Relaxed point defects in ScSeI (Pmmn)

Each is one defect in a periodic cell, named by the atoms that it adds and removes. Nearby atoms may have rearranged, and its site needn't be the most stable one. Unless it was free, the lattice is the bulk crystal's, which may come from another functional.

One interstitial H atom (HI16Sc16Se16, charge +1), loosely relaxed in r2SCAN+rVV10:
49
Lattice="-7.924 0 8.7176 -7.924 0 -8.7176 -7.924 -10.6978 0" pbc="T T T"
Sc -14.793 -9.353 -7.706
Sc -10.89 -3.975 -7.673
I -12.836 -9.365 -5.597
I -8.897 -4.003 -5.604
I -12.876 -3.947 -5.599
I -16.75 -9.308 -5.497
H -15.682 -7.822 -4.198
I -14.955 -6.543 -3.3
I -10.885 -1.315 -3.161
I -10.899 -6.703 -3.118
I -6.899 -1.312 -3.145
Sc -12.87 -1.324 -1.078
Sc -8.897 -1.324 -1.08
Sc -16.947 -6.658 -0.963
Sc -8.874 -6.67 -1.037
Sc -4.933 -1.332 -1.044
Se -16.826 -9.322 -0.855
Sc -12.745 -6.69 -0.947
Se -12.887 -4.027 -0.874
Se -20.782 -9.343 -0.833
Se -12.847 -9.334 -0.828
Se -8.894 -9.342 -0.765
Se -16.847 -3.998 -0.825
Se -8.902 -3.996 -0.843
Se -4.937 -3.989 -0.813
Se -14.851 -6.67 0.729
Se -6.926 -6.665 0.829
Se -14.832 -1.323 0.798
Se -10.885 -1.32 0.762
Se -6.929 -1.307 0.778
Se -2.95 -1.302 0.827
Se -18.855 -6.667 0.85
Se -10.848 -6.666 0.854
Sc -18.798 -9.358 1.011
Sc -14.857 -9.338 1.008
Sc -10.91 -9.345 1.03
Sc -14.853 -3.998 1.012
Sc -10.891 -3.966 0.993
Sc -6.93 -3.972 1.013
I -16.818 -9.348 3.098
I -12.869 -9.334 3.112
I -12.866 -3.998 3.087
I -8.931 -3.936 3.086
I -14.856 -6.683 5.584
I -10.914 -6.66 5.597
I -10.876 -1.309 5.593
I -6.936 -1.33 5.576
Sc -12.896 -6.663 7.689
Sc -8.901 -1.311 7.683

One interstitial H atom (HI16Sc16Se16, charge -1), loosely relaxed in r2SCAN+rVV10:
49
Lattice="-7.924 0 8.7176 -7.924 0 -8.7176 -7.924 -10.6978 0" pbc="T T T"
Sc -14.606 -9.245 -7.741
Sc -10.875 -3.966 -7.68
I -16.773 -9.359 -5.657
I -12.874 -3.98 -5.593
I -8.877 -3.977 -5.593
I -12.87 -9.66 -5.494
I -10.864 -1.424 -3.159
I -14.855 -6.699 -3.134
I -10.894 -6.701 -3.138
I -6.941 -1.375 -3.078
Se -20.797 -9.483 -1.181
Sc -12.875 -1.369 -1.079
Sc -16.828 -6.677 -1.031
Sc -12.873 -6.709 -1.037
Sc -8.923 -6.677 -1.032
Sc -4.948 -1.368 -1.001
Sc -8.948 -1.304 -1.018
Se -12.872 -9.375 -0.808
Se -16.897 -9.337 -0.805
Se -8.85 -9.338 -0.802
Se -16.832 -3.984 -0.811
Se -12.876 -4.042 -0.835
Se -8.918 -3.984 -0.811
Se -4.949 -4.049 -0.756
Se -14.837 -6.669 0.808
Se -10.911 -6.67 0.81
Se -14.822 -1.311 0.78
Se -10.928 -1.312 0.781
Se -6.947 -1.309 0.811
Se -2.95 -1.31 0.812
H -20.801 -8.133 0.937
Se -18.652 -6.614 0.919
Se -7.094 -6.614 0.915
Sc -14.894 -9.332 1.019
Sc -10.852 -9.334 1.022
Sc -19.064 -9.245 0.976
Sc -14.848 -3.971 1.004
Sc -10.905 -3.973 1.004
Sc -6.948 -3.965 1.035
I -16.898 -9.363 3.055
I -12.875 -9.357 3.104
I -12.876 -4.003 3.104
I -8.944 -3.978 3.12
I -10.884 -1.378 5.636
I -6.96 -1.425 5.559
I -14.805 -6.648 5.716
I -10.942 -6.649 5.71
Sc -8.877 -1.304 7.696
Sc -12.871 -6.831 8.003

One interstitial H atom (HI16Sc16Se16, charge -2, atomic moments summing to 0.7 μB), relaxed in r2SCAN+rVV10:
49
Lattice="-7.924 0 8.7176 -7.924 0 -8.7176 -7.924 -10.6978 0" pbc="T T T"
Sc -14.602 -9.243 -7.786
Sc -10.883 -3.99 -7.714
I -16.781 -9.367 -5.671
I -12.876 -3.979 -5.607
I -8.875 -3.96 -5.609
I -12.869 -9.636 -5.502
I -10.862 -1.435 -3.152
I -14.86 -6.701 -3.12
I -10.891 -6.701 -3.12
I -6.937 -1.354 -3.072
Se -20.797 -9.485 -1.204
Sc -12.874 -1.349 -1.052
Sc -16.843 -6.677 -1.002
Sc -12.873 -6.707 -1.019
Sc -8.905 -6.679 -1.003
Sc -4.95 -1.389 -0.972
Sc -8.946 -1.304 -1.002
Se -12.874 -9.377 -0.812
Se -16.895 -9.336 -0.824
Se -8.852 -9.338 -0.825
Se -16.831 -3.985 -0.83
Se -12.874 -4.042 -0.845
Se -8.92 -3.985 -0.832
Se -4.951 -4.048 -0.778
Se -14.835 -6.67 0.825
Se -10.912 -6.671 0.824
Se -14.829 -1.314 0.803
Se -10.919 -1.313 0.803
Se -6.952 -1.312 0.833
Se -2.947 -1.313 0.832
Sc -19.068 -9.241 0.932
H -20.799 -8.134 0.888
Sc -14.899 -9.34 1.007
Sc -10.847 -9.342 1.006
Se -18.635 -6.617 0.972
Se -7.111 -6.618 0.97
Sc -14.849 -3.968 0.986
Sc -10.901 -3.969 0.986
Sc -6.944 -3.991 1.002
I -16.89 -9.367 3.045
I -12.876 -9.35 3.093
I -12.875 -3.997 3.094
I -8.948 -3.963 3.106
I -10.887 -1.358 5.647
I -6.962 -1.438 5.564
I -14.806 -6.642 5.719
I -10.94 -6.639 5.719
Sc -8.877 -1.305 7.714
Sc -12.872 -6.844 8.045
